Relaxed structures: R-3c In5Cl9(10-11) on P63/mmc MoTe2(0001)

1 cell of In5Cl9(10-11) on 8 of MoTe2(0001), with [01-1-1] along [5-4-10]; the film is strained by +4.6% and +0.6% in the plane and −2.6% along its normal. The learned potential PET-MAD placed the film on the substrate, for up to three pairs of terminations. DFT then relaxed up to 6 Å on each side of the interface, with the rest of the substrate held and the rest of the film rigid, and the same atoms of each slab alone.

The interface (36 Cl, 20 In, 32 Mo and 64 Te atoms), relaxed in r2SCAN+rVV10:
152
Lattice="-1.7729 9.2123 0 -8.8645 -3.0708 0 0 0 60.48" pbc="T T F"
Te -7.097 -2.047 6.893
Te -8.87 1.024 6.893
Te -5.324 1.024 6.893
Te -1.778 1.024 6.893
Te -7.097 4.094 6.893
Te -3.551 4.094 6.893
Te -5.324 7.165 6.893
Te -1.778 7.165 6.893
Mo -8.871 -1.023 8.682
Mo -5.326 -1.023 8.682
Mo -7.099 2.048 8.682
Mo -3.553 2.048 8.682
Mo -8.871 5.119 8.682
Mo -5.326 5.119 8.682
Mo -1.78 5.119 8.682
Mo -3.553 8.19 8.682
Te -7.098 -2.047 10.476
Te -8.87 1.024 10.476
Te -5.325 1.024 10.476
Te -1.779 1.024 10.476
Te -7.098 4.094 10.476
Te -3.552 4.094 10.476
Te -5.325 7.165 10.476
Te -1.779 7.165 10.476
Te -8.865 -1.024 13.954
Te -5.319 -1.024 13.954
Te -7.092 2.047 13.954
Te -3.546 2.047 13.954
Te -8.865 5.118 13.954
Te -5.319 5.118 13.954
Te -1.773 5.118 13.954
Te -3.546 8.189 13.954
Mo -7.092 -2.047 15.749
Mo -8.865 1.024 15.749
Mo -5.319 1.024 15.749
Mo -1.773 1.024 15.749
Mo -7.092 4.094 15.749
Mo -3.546 4.094 15.749
Mo -5.319 7.165 15.749
Mo -1.773 7.165 15.749
Te -8.865 -1.024 17.545
Te -5.319 -1.024 17.545
Te -7.092 2.047 17.545
Te -3.546 2.047 17.545
Te -8.865 5.118 17.545
Te -5.319 5.118 17.545
Te -1.773 5.118 17.545
Te -3.546 8.189 17.545
Te -7.092 -2.047 21.074
Te -8.865 1.024 21.074
Te -5.319 1.024 21.074
Te -1.773 1.024 21.074
Te -7.092 4.094 21.074
Te -3.546 4.094 21.074
Te -5.319 7.165 21.074
Te -1.773 7.165 21.074
Mo -8.865 -1.024 22.869
Mo -5.319 -1.024 22.869
Mo -7.092 2.047 22.869
Mo -3.546 2.047 22.869
Mo -8.865 5.118 22.869
Mo -5.319 5.118 22.869
Mo -1.773 5.118 22.869
Mo -3.546 8.189 22.869
Te -7.092 -2.047 24.664
Te -8.865 1.024 24.664
Te -5.319 1.024 24.664
Te -1.773 1.024 24.664
Te -7.092 4.094 24.664
Te -3.546 4.094 24.664
Te -5.319 7.165 24.664
Te -1.773 7.165 24.664
Te -8.855 -1.015 28.14
Te -7.082 2.054 28.14
Te -3.546 2.066 28.148
Te -8.869 5.133 28.142
Te -5.317 5.132 28.15
Te -1.769 5.13 28.15
Te -3.544 8.204 28.149
Te -5.314 -1.009 28.154
Mo -7.09 -2.035 29.944
Mo -8.851 1.029 29.932
Mo -5.314 1.04 29.948
Mo -1.769 1.049 29.935
Mo -7.104 4.1 29.929
Mo -3.543 4.107 29.947
Mo -5.318 7.182 29.945
Mo -1.77 7.181 29.943
Te -8.86 -1.009 31.736
Te -5.315 -1.011 31.74
Te -7.092 2.06 31.734
Te -3.538 2.064 31.741
Te -8.863 5.129 31.735
Te -5.342 5.12 31.712
Te -1.748 5.123 31.722
Te -3.54 8.224 31.722
Cl -3.685 6.068 34.534
Cl -9.11 4.229 35.797
Cl -1.009 3.772 35.977
In -6.17 6.523 36.297
In -2.256 5.817 36.429
Cl -7.604 -1.574 36.941
In -7.324 1.433 37.283
Cl -3.173 8.182 37.282
Cl -4.094 4.737 37.728
In -9.588 5.476 38.042
Cl -4.524 -0.351 38.564
In -2.023 2.05 38.776
Cl -9.938 2.934 38.804
Cl -7.28 5.175 38.799
Cl -7.863 0.464 40.127
Cl -5.163 2.728 40.197
Cl -10.542 6.132 40.212
In -3.968 6.503 40.267
In -5.497 0.179 40.745
Cl -2.085 4.067 41.432
Cl -3.042 0.56 41.629
In -8.26 3.59 41.617
Cl -7.396 7.216 41.827
In -3.935 2.898 42.496
Cl -2.616 7.486 43
In -8.751 -1.326 43.065
Cl -5.982 1.303 43.073
Cl -5.362 4.796 43.099
Cl -9.051 1.937 44.539
In -3.889 -1.157 44.577
Cl -2.934 2.314 44.634
Cl -8.431 5.424 44.565
In -1.618 6.903 45.141
Cl -7.017 -0.486 45.811
Cl -0.739 0.027 46.012
In -6.158 3.142 46.023
Cl -3.467 5.737 46.207
In -8.919 6.549 46.892
Cl -3.827 0.661 47.499
In -1.464 3.268 47.506
Cl -9.27 3.997 47.465
Cl -6.552 6.273 47.489
Cl -7.139 1.569 48.92
Cl -4.462 3.828 48.952
In -3.592 7.679 48.971
Cl -8.126 -2.11 49.067
In -4.801 1.316 49.662
Cl -1.434 5.114 50.224
In -6.997 5.083 50.313
Cl -2.356 1.671 50.526
Cl -4.986 -0.883 50.667
In -8.204 0.178 51.388
In -3.232 3.966 51.529
Cl -4.566 6.003 51.744
Cl -5.343 2.507 51.92
Cl -1.988 3.641 53.518

The strained slab of R-3c In5Cl9(10-11) alone (36 Cl and 20 In atoms), relaxed in r2SCAN+rVV10:
56
Lattice="-1.7729 9.2123 0 -8.8645 -3.0708 0 0 0 33.6" pbc="T T F"
Cl -3.583 6.151 7.133
Cl -9.093 4.246 8.723
Cl -0.995 3.834 8.926
In -2.332 5.865 9.121
In -6.198 6.603 9.303
Cl -7.661 -1.567 9.987
Cl -3.2 8.149 10.12
In -7.426 1.674 10.335
Cl -4.126 4.75 10.453
In -9.624 5.438 10.98
Cl -4.51 -0.357 11.561
In -1.925 2.135 11.706
Cl -9.962 2.941 11.711
Cl -7.283 5.178 11.713
Cl -7.869 0.492 13.142
Cl -10.597 6.102 13.141
Cl -5.15 2.753 13.165
In -4.037 6.546 13.166
In -5.495 0.201 13.732
Cl -2.083 4.089 14.419
Cl -3.041 0.581 14.617
In -8.259 3.611 14.604
Cl -7.395 7.237 14.815
In -3.933 2.92 15.483
Cl -2.614 7.508 15.987
In -8.749 -1.304 16.052
Cl -5.98 1.325 16.06
Cl -5.36 4.818 16.086
Cl -9.05 1.959 17.526
In -3.887 -1.136 17.564
Cl -2.932 2.336 17.621
Cl -8.43 5.446 17.552
In -1.616 6.925 18.128
Cl -7.015 -0.464 18.798
Cl -0.737 0.048 19
In -6.157 3.163 19.01
Cl -3.466 5.759 19.194
In -8.917 6.571 19.879
Cl -3.825 0.683 20.486
In -1.462 3.29 20.493
Cl -9.269 4.018 20.452
Cl -6.55 6.295 20.476
Cl -7.138 1.591 21.907
Cl -4.46 3.85 21.94
In -3.591 7.7 21.959
Cl -8.124 -2.088 22.054
In -4.799 1.337 22.649
Cl -1.433 5.136 23.211
In -6.995 5.105 23.3
Cl -2.354 1.693 23.513
Cl -4.984 -0.861 23.654
In -8.203 0.2 24.375
In -3.231 3.988 24.516
Cl -4.564 6.024 24.732
Cl -5.342 2.529 24.907
Cl -1.986 3.662 26.505

The interface (36 Cl, 20 In, 32 Mo and 64 Te atoms), relaxed in r2SCAN+rVV10:
152
Lattice="-1.7729 9.2123 0 -8.8645 -3.0708 0 0 0 60.48" pbc="T T F"
Te -7.097 -2.047 6.721
Te -8.87 1.024 6.721
Te -5.324 1.024 6.721
Te -1.778 1.024 6.721
Te -7.097 4.094 6.721
Te -3.551 4.094 6.721
Te -5.324 7.165 6.721
Te -1.778 7.165 6.721
Mo -8.871 -1.023 8.511
Mo -5.326 -1.023 8.511
Mo -7.099 2.048 8.511
Mo -3.553 2.048 8.511
Mo -8.871 5.119 8.511
Mo -5.326 5.119 8.511
Mo -1.78 5.119 8.511
Mo -3.553 8.19 8.511
Te -7.098 -2.047 10.305
Te -8.87 1.024 10.305
Te -5.325 1.024 10.305
Te -1.779 1.024 10.305
Te -7.098 4.094 10.305
Te -3.552 4.094 10.305
Te -5.325 7.165 10.305
Te -1.779 7.165 10.305
Te -8.865 -1.024 13.783
Te -5.319 -1.024 13.783
Te -7.092 2.047 13.783
Te -3.546 2.047 13.783
Te -8.865 5.118 13.783
Te -5.319 5.118 13.783
Te -1.773 5.118 13.783
Te -3.546 8.189 13.783
Mo -7.092 -2.047 15.578
Mo -8.865 1.024 15.578
Mo -5.319 1.024 15.578
Mo -1.773 1.024 15.578
Mo -7.092 4.094 15.578
Mo -3.546 4.094 15.578
Mo -5.319 7.165 15.578
Mo -1.773 7.165 15.578
Te -8.865 -1.024 17.373
Te -5.319 -1.024 17.373
Te -7.092 2.047 17.373
Te -3.546 2.047 17.373
Te -8.865 5.118 17.373
Te -5.319 5.118 17.373
Te -1.773 5.118 17.373
Te -3.546 8.189 17.373
Te -7.092 -2.047 20.902
Te -8.865 1.024 20.902
Te -5.319 1.024 20.902
Te -1.773 1.024 20.902
Te -7.092 4.094 20.902
Te -3.546 4.094 20.902
Te -5.319 7.165 20.902
Te -1.773 7.165 20.902
Mo -8.865 -1.024 22.698
Mo -5.319 -1.024 22.698
Mo -7.092 2.047 22.698
Mo -3.546 2.047 22.698
Mo -8.865 5.118 22.698
Mo -5.319 5.118 22.698
Mo -1.773 5.118 22.698
Mo -3.546 8.189 22.698
Te -7.092 -2.047 24.493
Te -8.865 1.024 24.493
Te -5.319 1.024 24.493
Te -1.773 1.024 24.493
Te -7.092 4.094 24.493
Te -3.546 4.094 24.493
Te -5.319 7.165 24.493
Te -1.773 7.165 24.493
Te -8.868 -1.027 27.994
Te -5.323 -1.029 27.994
Te -7.097 2.046 27.994
Te -3.552 2.044 27.997
Te -8.859 5.117 27.991
Te -5.325 5.123 27.994
Te -1.77 5.115 27.985
Te -3.548 8.186 27.991
Mo -7.098 -2.052 29.788
Mo -8.869 1.021 29.789
Mo -5.336 1.016 29.786
Mo -1.772 1.017 29.789
Mo -7.093 4.092 29.793
Mo -3.549 4.108 29.779
Mo -5.321 7.167 29.793
Mo -1.767 7.163 29.777
Te -3.557 2.057 31.545
Te -8.871 -1.026 31.587
Te -5.332 -1.033 31.581
Te -7.098 2.043 31.587
Te -8.868 5.114 31.585
Te -5.318 5.12 31.589
Te -1.772 5.123 31.575
Te -3.528 8.177 31.575
Cl -3.484 0.136 34.514
In -2.416 3.061 34.84
Cl -2.507 6.752 35.569
Cl -0.207 1.055 35.72
In -2.142 -0.64 36.359
Cl -9.429 1.211 37.008
In -8.849 4.426 37.359
Cl -3.005 1.715 37.485
Cl -5.584 7.226 37.516
In -0.481 2.1 38.124
Cl -6.217 2.283 38.578
Cl -2.578 8.677 38.635
Cl -7.033 -1.419 38.715
In -3.57 4.978 38.992
In -4.484 -0.093 39.916
Cl -9.454 3.257 40.155
Cl -6.713 5.449 40.173
Cl -1.362 2.703 40.306
In -7.087 2.893 40.752
Cl -3.675 6.781 41.439
Cl -4.633 3.273 41.636
In -9.851 6.303 41.624
Cl -7.214 0.717 41.834
In -5.526 5.612 42.503
Cl -2.433 0.987 43.007
Cl -5.179 -1.702 43.106
Cl -7.572 4.017 43.08
In -1.477 4.459 43.072
Cl -1.777 7.721 44.546
Cl -8.249 -1.075 44.572
In -5.479 1.556 44.584
Cl -4.524 5.027 44.641
In -1.436 0.404 45.148
Cl -8.607 2.228 45.818
Cl -2.329 2.74 46.019
In -7.749 5.855 46.03
Cl -3.285 -0.762 46.214
In -8.736 0.05 46.899
Cl -6.382 -0.273 47.542
Cl -0.251 0.552 47.489
Cl -5.419 3.367 47.524
In -2.702 6.1 47.747
In -3.408 1.119 48.88
Cl -8.739 4.422 48.858
Cl -0.796 3.692 49.074
Cl -5.968 6.546 49.071
In -6.471 4.018 49.62
In -7.079 -1.572 50.319
Cl -3.005 7.896 50.391
Cl -3.984 4.303 50.618
Cl -6.529 1.861 50.747
In -4.839 6.749 51.499
Cl -4.472 -0.521 51.914
Cl -6.962 5.13 51.957
In -4.973 3.163 53.135
Cl -4.003 6.052 53.644

The strained slab of R-3c In5Cl9(10-11) alone (36 Cl and 20 In atoms), relaxed in r2SCAN+rVV10:
56
Lattice="-1.7729 9.2123 0 -8.8645 -3.0708 0 0 0 33.6" pbc="T T F"
Cl -2.943 0.043 7.064
In -1.995 2.851 7.558
Cl -8.866 -2.099 8.78
Cl -2.533 6.638 8.832
In -2.143 -0.614 9.245
Cl -9.298 1.168 9.939
Cl -2.991 1.787 10.106
Cl -5.783 7.473 10.301
In -8.948 4.408 10.375
In -0.504 2.097 11.095
Cl -6.202 2.324 11.572
Cl -2.761 8.776 11.656
Cl -7.114 -1.408 11.902
In -3.603 4.921 11.98
In -4.485 -0.042 12.832
Cl -9.493 3.275 13.112
Cl -6.747 5.491 13.143
Cl -1.554 2.788 13.181
In -7.125 2.939 13.729
Cl -3.713 6.827 14.416
Cl -4.67 3.32 14.613
In -9.888 6.35 14.601
Cl -7.251 0.764 14.812
In -5.563 5.658 15.48
Cl -2.471 1.034 15.984
In -1.514 4.505 16.049
Cl -5.217 -1.656 16.083
Cl -7.61 4.063 16.057
Cl -8.286 -1.028 17.549
Cl -1.814 7.768 17.523
In -5.516 1.603 17.561
Cl -4.561 5.074 17.618
In -1.473 0.451 18.125
Cl -8.645 2.275 18.795
Cl -2.367 2.787 18.997
In -7.786 5.902 19.007
Cl -3.322 -0.715 19.191
In -8.773 0.097 19.876
Cl -6.419 -0.227 20.519
Cl -0.288 0.598 20.467
Cl -5.456 3.413 20.501
In -2.74 6.146 20.724
Cl -8.776 4.468 21.835
In -3.445 1.166 21.857
Cl -6.006 6.592 22.048
Cl -0.833 3.739 22.051
In -6.508 4.064 22.597
In -7.116 -1.525 23.296
Cl -3.042 7.943 23.368
Cl -4.021 4.35 23.595
Cl -6.566 1.908 23.724
In -4.876 6.796 24.476
Cl -4.509 -0.474 24.891
Cl -6.999 5.177 24.934
In -5.01 3.209 26.113
Cl -4.04 6.099 26.621
